Relaxed surfaces of BeSb2Sr4Te2 (Pccm)

Miller indices refer to the conventional cell with roughly a = 13.4 Å, b = 6.7 Å, c = 6.6 Å. A slab's termination, or an adsorbate's site, needn't be the most stable one. Unless it was free, the lattice is the bulk crystal's, which may come from another functional.

A (010) slab (4 Be, 8 Sb, 16 Sr and 8 Te atoms), relaxed in r2SCAN+rVV10:
36
Lattice="6.625 0 0 0 13.3483 0 0 0 26.052" pbc="T T F"
Sr 3.313 1.853 7.762
Sr 0 11.496 7.762
Te 3.313 5.112 7.872
Te 0 8.236 7.872
Sb 0 1.437 8.239
Sr 0 4.907 8.192
Sr 3.313 8.441 8.192
Sb 3.313 11.911 8.239
Be 1.656 0 9.647
Be 4.969 0 9.647
Sb 3.313 1.486 11.046
Sb 0 11.863 11.046
Sr 3.313 4.944 11.24
Sr 0 8.405 11.24
Te 0 5.061 11.447
Te 3.313 8.287 11.447
Sr 0 1.786 11.623
Sr 3.313 11.563 11.623
Sr 3.313 1.786 14.429
Sr 0 11.563 14.429
Te 3.313 5.061 14.605
Te 0 8.287 14.605
Sr 0 4.944 14.812
Sr 3.313 8.405 14.812
Sb 0 1.486 15.006
Sb 3.313 11.863 15.006
Be 1.656 0 16.405
Be 4.969 0 16.405
Sb 3.313 1.437 17.813
Sb 0 11.911 17.813
Sr 3.313 4.907 17.86
Sr 0 8.441 17.86
Te 0 5.112 18.18
Te 3.313 8.236 18.18
Sr 0 1.853 18.29
Sr 3.313 11.496 18.29

A (100) slab (2 Be, 4 Sb, 8 Sr and 4 Te atoms), relaxed in r2SCAN+rVV10:
18
Lattice="6.625 0 0 0 6.715 0 0 0 25.5256" pbc="T T F"
Te 0 1.768 7.644
Te 3.313 4.947 7.644
Sr 3.313 1.57 7.912
Sr 0 5.145 7.912
Sr 0 1.961 10.935
Sr 3.313 4.754 10.935
Sb 3.313 1.379 11.306
Sb 0 5.335 11.306
Be 1.656 0 12.763
Be 4.969 0 12.763
Sb 0 1.379 14.22
Sb 3.313 5.335 14.22
Sr 3.313 1.961 14.591
Sr 0 4.754 14.591
Sr 0 1.57 17.614
Sr 3.313 5.145 17.614
Te 3.313 1.768 17.882
Te 0 4.947 17.882

A (001) slab (8 Be, 16 Sb, 32 Sr and 16 Te atoms), relaxed in r2SCAN+rVV10:
72
Lattice="13.3483 0 0 0 13.4299 0 0 0 28.6501" pbc="T T F"
Be 0 0 8.494
Sb 11.825 1.428 9.282
Te 5.092 1.725 9.267
Te 8.307 4.944 9.271
Sr 11.631 4.915 9.269
Sr 1.717 8.515 9.269
Te 5.041 8.486 9.271
Te 8.257 11.705 9.267
Sb 1.523 12.002 9.282
Sr 8.34 1.621 9.433
Sb 1.55 5.287 9.443
Sb 11.799 8.143 9.443
Sr 5.008 11.809 9.433
Sr 1.912 2.11 9.497
Sr 4.945 5.147 9.465
Sr 8.403 8.283 9.465
Sr 11.436 11.32 9.497
Be 0 0 10.968
Be 0 6.715 10.995
Sr 4.975 1.61 12.624
Sr 8.429 5.111 12.617
Sr 4.919 8.319 12.617
Sr 8.374 11.82 12.624
Sb 1.465 1.339 12.66
Te 8.309 1.733 12.679
Sr 11.564 1.986 12.716
Sr 1.827 4.759 12.683
Te 5.102 4.978 12.726
Sb 11.876 5.316 12.659
Sb 1.472 8.114 12.659
Te 8.246 8.452 12.726
Sr 11.521 8.671 12.683
Sr 1.784 11.444 12.716
Te 5.04 11.697 12.679
Sb 11.883 12.091 12.66
Be 0 6.715 14.287
Be 0 0 14.363
Te 5.102 1.737 15.924
Sr 11.564 4.729 15.934
Sr 1.784 8.7 15.934
Te 8.246 11.693 15.924
Sb 11.876 1.399 15.991
Sr 8.429 1.604 16.033
Sr 1.827 1.956 15.967
Te 8.309 4.982 15.971
Sr 4.975 5.105 16.027
Sb 1.465 5.376 15.99
Sb 11.883 8.054 15.99
Sr 8.374 8.325 16.027
Te 5.04 8.448 15.971
Sr 11.521 11.474 15.967
Sr 4.919 11.826 16.033
Sb 1.472 12.031 15.991
Be 0 0 17.655
Be 0 6.715 17.682
Sb 1.55 1.428 19.207
Sr 4.945 1.568 19.185
Sr 1.912 4.605 19.154
Sr 8.34 5.094 19.217
Sr 5.008 8.336 19.217
Sr 11.436 8.825 19.154
Sr 8.403 11.862 19.185
Sb 11.799 12.002 19.207
Te 8.307 1.771 19.379
Sr 11.631 1.8 19.381
Te 5.092 4.99 19.383
Sb 11.825 5.287 19.368
Sb 1.523 8.143 19.368
Te 8.257 8.44 19.383
Sr 1.717 11.63 19.381
Te 5.041 11.659 19.379
Be 0 6.715 20.157

A (102) slab (8 Be, 16 Sb, 32 Sr and 16 Te atoms), relaxed in r2SCAN+rVV10:
72
Lattice="6.715 0 0 0 27.5063 0 0 0 27.5488" pbc="T T F"
Sb 5.054 2.219 7.801
Sr 1.667 2.608 7.808
Sb 1.661 15.973 7.801
Sr 5.048 16.361 7.808
Te 1.651 5.753 8.509
Te 5.064 19.507 8.509
Sr 5.014 5.52 8.63
Sr 1.701 19.273 8.63
Be 6.168 0.574 9.116
Be 0.547 14.327 9.116
Te 4.916 8.84 9.247
Te 1.799 22.593 9.247
Sr 1.547 8.922 9.426
Sr 5.168 22.675 9.426
Sr 4.779 11.975 10.123
Sr 1.936 25.728 10.123
Sb 1.398 12.312 10.189
Sb 5.317 26.065 10.189
Sb 1.227 1.393 10.85
Sb 5.488 15.147 10.85
Sr 4.525 1.822 11.142
Sr 2.19 15.576 11.142
Sr 1.518 4.843 11.72
Sr 5.197 18.597 11.72
Te 4.902 4.95 11.855
Te 1.812 18.703 11.855
Be 0.061 13.354 12.126
Be 6.654 27.107 12.126
Sr 5.055 8.178 12.516
Sr 1.66 21.931 12.516
Te 1.682 8.055 12.582
Te 5.033 21.808 12.582
Sr 1.921 11.219 13.34
Sr 4.794 24.972 13.34
Sb 5.309 11.536 13.407
Sb 1.406 25.289 13.407
Sb 5.309 0.622 14.142
Sb 1.406 14.375 14.142
Sr 1.921 0.939 14.208
Sr 4.794 14.692 14.208
Sr 5.055 3.98 15.033
Te 1.682 4.102 14.967
Sr 1.66 17.733 15.033
Te 5.033 17.855 14.967
Be 6.654 12.557 15.423
Be 0.061 26.31 15.423
Te 4.902 7.207 15.694
Te 1.812 20.961 15.694
Sr 1.518 7.314 15.829
Sr 5.197 21.067 15.829
Sr 4.525 10.335 16.407
Sr 2.19 24.088 16.407
Sb 1.227 10.764 16.698
Sb 5.488 24.517 16.698
Sr 4.779 0.183 17.425
Sb 5.317 13.598 17.36
Sr 1.936 13.936 17.425
Sb 1.398 27.352 17.36
Sr 1.547 3.235 18.123
Sr 5.168 16.988 18.123
Te 4.916 3.318 18.302
Te 1.799 17.071 18.302
Be 6.168 11.583 18.433
Be 0.547 25.336 18.433
Sr 5.014 6.637 18.919
Sr 1.701 20.391 18.919
Te 1.651 6.404 19.039
Te 5.064 20.157 19.039
Sr 1.667 9.55 19.741
Sb 5.054 9.938 19.748
Sr 5.048 23.303 19.741
Sb 1.661 23.691 19.748

A (210) slab (6 Be, 12 Sb, 24 Sr and 12 Te atoms), relaxed in r2SCAN+rVV10:
54
Lattice="6.625 0 0 0 18.9351 0 0 0 34.5047" pbc="T T F"
Te 3.313 2.333 7.728
Sr 0 2.327 8.245
Sr 3.313 18.865 9.902
Sr 3.313 4.504 10.214
Te 0 4.858 10.207
Sb 0 18.903 10.56
Te 3.313 7.083 12.344
Sb 3.313 1.994 12.498
Sr 0 16.272 12.511
Sb 3.313 16.91 12.582
Be 1.658 18.905 12.565
Be 4.967 18.905 12.565
Sr 0 2.63 12.665
Sr 0 7.028 12.708
Sr 3.313 4.645 14.578
Sb 0 18.853 14.593
Te 0 9.547 14.794
Sr 3.313 9.187 14.854
Te 0 14.196 14.925
Sr 3.313 14.545 15.007
Sr 3.313 0.1 15.224
Sb 0 4.793 15.254
Te 3.313 11.813 16.967
Sr 0 2.077 17.185
Sb 3.313 6.762 17.182
Sr 0 11.86 17.216
Sb 3.313 2.763 17.323
Be 1.649 4.763 17.252
Be 4.976 4.763 17.252
Sr 0 7.448 17.32
Sr 0 16.6 17.289
Te 3.313 16.648 17.538
Sb 0 4.732 19.251
Sr 3.313 9.425 19.28
Sr 3.313 13.916 19.498
Te 0 14.264 19.58
Sr 3.313 0.338 19.651
Te 0 18.913 19.71
Sr 3.313 4.88 19.927
Sb 0 9.607 19.912
Sr 0 2.498 21.797
Sr 0 6.895 21.839
Be 1.658 9.556 21.939
Be 4.967 9.556 21.939
Sb 3.313 11.55 21.922
Sb 3.313 7.532 22.007
Sr 0 12.188 21.994
Te 3.313 2.442 22.161
Sb 0 9.558 23.944
Te 0 4.667 24.298
Sr 3.313 5.021 24.29
Sr 3.313 9.596 24.602
Sr 0 7.198 26.26
Te 3.313 7.192 26.777

A (120) slab (8 Be, 16 Sb, 32 Sr and 16 Te atoms), relaxed in r2SCAN+rVV10 with the first 40 atoms held:
72
Lattice="6.625 0 0 0 27.5281 0 0 0 31.0163" pbc="T T F"
Sr 0 2.224 12.095
Sb 0 15.68 12.189
Sb 0 26.431 12.315
Sr 0 12.359 12.41
Sb 3.313 12.816 12.909
Sr 3.313 26.265 12.972
Te 0 9.248 13.426
Sr 0 23.12 13.384
Sr 3.313 9.394 13.534
Te 3.313 23.043 13.548
Be 1.656 14.583 13.88
Be 4.969 14.583 13.88
Te 3.313 6.123 14.212
Sr 3.313 19.773 14.226
Te 0 19.918 14.334
Sr 0 6.046 14.376
Sr 3.313 2.901 14.789
Sb 3.313 16.35 14.851
Sb 0 2.735 15.445
Sr 0 16.807 15.351
Sb 0 13.486 15.571
Sr 0 26.942 15.666
Sr 3.313 13.32 16.228
Sb 3.313 27.4 16.165
Sr 0 10.175 16.64
Te 0 23.831 16.682
Te 3.313 10.098 16.804
Sr 3.313 23.977 16.79
Be 1.656 1.638 17.136
Be 4.969 1.638 17.136
Sr 3.313 6.827 17.482
Te 3.313 20.706 17.468
Te 0 6.973 17.59
Sr 0 20.629 17.632
Sr 3.313 17.484 18.045
Sb 3.313 3.405 18.107
Sr 0 3.862 18.607
Sb 0 17.318 18.701
Sb 0 0.541 18.827
Sr 0 13.997 18.922
Te 3.313 4.47 7.693
Sr 0 4.181 8.13
Sr 3.313 1.277 8.307
Sb 0 0.971 8.894
Sr 0 25.222 9.242
Sb 3.313 25.751 9.604
Te 0 22.114 10.145
Sr 3.313 22.374 10.372
Be 1.658 27.489 10.608
Be 4.967 27.489 10.608
Sr 3.313 5.006 10.943
Te 3.313 19.084 10.906
Te 0 5.354 11.1
Sr 0 18.97 11.23
Sb 3.313 1.735 11.602
Sr 3.313 15.895 11.592
Sr 3.313 0.326 19.424
Sb 3.313 14.487 19.415
Sr 0 24.779 19.787
Te 0 10.867 19.916
Sr 3.313 11.215 20.073
Te 3.313 24.665 20.11
Be 1.658 16.261 20.408
Be 4.967 16.261 20.408
Sr 3.313 21.375 20.644
Te 0 21.635 20.871
Sb 3.313 17.998 21.412
Sr 0 18.527 21.774
Sb 0 15.25 22.123
Sr 3.313 14.944 22.71
Sr 0 12.04 22.887
Te 3.313 11.751 23.323

A (110) slab (4 Be, 8 Sb, 16 Sr and 8 Te atoms), relaxed in r2SCAN+rVV10:
36
Lattice="6.625 0 0 0 14.9421 0 0 0 29.061" pbc="T T F"
Te 3.313 3.637 7.63
Sr 0 3.473 8.133
Sr 3.313 0.699 9.008
Sb 0 0.548 9.647
Sr 3.313 4.907 10.66
Sr 0 12.395 10.685
Te 0 5.27 10.768
Sb 3.313 12.979 10.962
Be 1.654 14.882 11.557
Be 4.971 14.882 11.557
Sb 3.313 1.883 12.119
Te 0 9.662 12.311
Sr 0 2.449 12.479
Sr 3.313 9.975 12.508
Te 3.313 6.766 13.494
Sb 0 14.211 13.467
Sr 0 6.73 13.769
Sr 3.313 14.188 14.13
Sr 3.313 3.772 14.931
Sr 0 11.229 15.292
Sb 0 3.749 15.594
Te 3.313 11.194 15.567
Sr 0 0.569 16.582
Sr 3.313 7.985 16.553
Te 0 8.298 16.749
Sb 3.313 1.135 16.942
Be 1.654 3.078 17.504
Be 4.971 3.078 17.504
Sb 3.313 4.981 18.099
Te 0 12.69 18.293
Sr 0 5.565 18.376
Sr 3.313 13.053 18.401
Sb 0 2.47 19.414
Sr 3.313 2.318 20.053
Sr 0 14.486 20.928
Te 3.313 14.322 21.431

A (101) slab (4 Be, 8 Sb, 16 Sr and 8 Te atoms), relaxed in r2SCAN+rVV10:
36
Lattice="6.715 0 0 0 14.9019 0 0 0 25.9559" pbc="T T F"
Te 1.888 13.455 7.629
Sb 5.093 5.666 7.774
Sr 1.719 6.024 7.86
Sr 5.257 13.646 7.921
Be 6.213 3.83 8.758
Sr 1.958 1.343 9.231
Te 1.718 8.877 9.263
Sb 5.33 1.666 9.39
Sr 5.079 8.627 9.352
Sr 1.678 11.913 10.542
Sb 1.252 4.259 10.639
Te 5.045 11.801 10.601
Sr 4.556 4.602 11.004
Be 6.676 2.216 11.501
Sr 1.556 7.382 12.227
Sr 4.791 14.742 12.161
Sb 1.405 0.161 12.303
Te 4.941 7.466 12.415
Te 1.774 10.381 13.541
Sb 5.31 2.784 13.653
Sr 5.159 10.465 13.729
Sr 1.924 3.105 13.794
Be 0.039 0.729 14.455
Sr 2.159 13.246 14.952
Sb 5.462 13.588 15.317
Sr 5.037 5.934 15.413
Te 1.67 6.046 15.355
Sb 1.385 1.279 16.566
Sr 1.636 9.22 16.603
Sr 4.757 1.602 16.725
Te 4.997 8.97 16.693
Be 0.502 14.017 17.198
Sr 1.458 4.201 18.035
Sr 4.996 11.823 18.096
Sb 1.622 12.181 18.182
Te 4.827 4.392 18.326

A (120) slab (8 Be, 16 Sb, 32 Sr and 16 Te atoms), relaxed in r2SCAN+rVV10:
72
Lattice="6.625 0 0 0 27.5281 0 0 0 29.8634" pbc="T T F"
Sr 3.313 1.047 7.723
Sb 0 0.846 8.221
Sr 0 25.107 8.595
Sb 3.313 25.646 9.004
Te 3.313 8.454 9.575
Te 0 22.032 9.554
Sr 0 8.263 9.786
Sr 3.313 22.322 9.818
Be 1.594 27.392 9.959
Be 5.031 27.392 9.959
Te 3.313 19.061 10.35
Te 0 5.233 10.535
Sr 3.313 5.302 10.563
Sr 0 18.94 10.715
Sb 3.313 1.761 10.879
Sr 3.313 15.91 11.061
Sr 0 2.142 11.376
Sb 0 15.669 11.654
Sb 0 26.343 11.71
Sr 0 12.435 11.992
Sb 3.313 12.889 12.349
Sr 3.313 26.255 12.319
Te 0 9.276 12.844
Sr 3.313 9.45 12.792
Sr 0 23.079 12.766
Te 3.313 23.041 12.99
Be 1.677 14.619 13.372
Be 4.948 14.619 13.372
Te 3.313 6.169 13.727
Sr 3.313 19.762 13.652
Sr 0 6.01 13.8
Te 0 19.925 13.819
Sr 3.313 2.892 14.151
Sb 3.313 16.387 14.358
Sb 0 2.704 14.768
Sr 0 16.819 14.833
Sr 0 26.93 15.031
Sb 0 13.517 15.095
Sb 3.313 27.362 15.505
Sr 3.313 13.329 15.712
Te 0 23.825 16.044
Te 3.313 10.052 16.137
Sr 0 10.211 16.063
Sr 3.313 23.987 16.211
Be 1.677 1.602 16.491
Be 4.948 1.602 16.491
Te 3.313 20.709 16.873
Te 0 6.945 17.02
Sr 3.313 6.771 17.071
Sr 0 20.67 17.097
Sb 3.313 3.332 17.515
Sr 3.313 17.494 17.544
Sr 0 3.786 17.871
Sb 0 0.552 18.21
Sb 0 17.406 18.154
Sr 0 14.079 18.488
Sr 3.313 0.311 18.802
Sb 3.313 14.46 18.984
Sr 0 24.809 19.148
Sr 3.313 10.919 19.301
Te 0 10.988 19.328
Te 3.313 24.688 19.513
Be 1.594 16.357 19.905
Be 5.031 16.357 19.905
Sr 3.313 21.427 20.045
Sr 0 7.958 20.078
Te 3.313 7.767 20.289
Te 0 21.717 20.31
Sb 3.313 18.103 20.859
Sr 0 18.642 21.268
Sb 0 15.375 21.643
Sr 3.313 15.174 22.141
